Relaxed crystal structures

Ba6In2O (P21/c), relaxed in r2SCAN:
{"group": "P2_1/c", "cell": {"a": 8.001, "b": 7.983, "c": 13.874, "beta": 125.32}, "sites": [["Ba", "4e", 0.1576, 0.0043, 0.2369], ["Ba", "4e", 0.2573, 0.743, 0.0395], ["Ba", "4e", 0.2977, 0.2212, 0.0411], ["In", "4e", 0.2587, 0.0208, 0.7487], ["O", "2a", 0, 0, 0]]}

Ba6In2O (R-3), relaxed in r2SCAN:
{"group": "R-3", "cell": {"a": 8.045, "c": 19.275}, "sites": [["Ba", "18f", 0.2232, 0.3162, 0.08], ["In", "6c", 0, 0, 0.2491], ["O", "3a", 0, 0, 0]]}
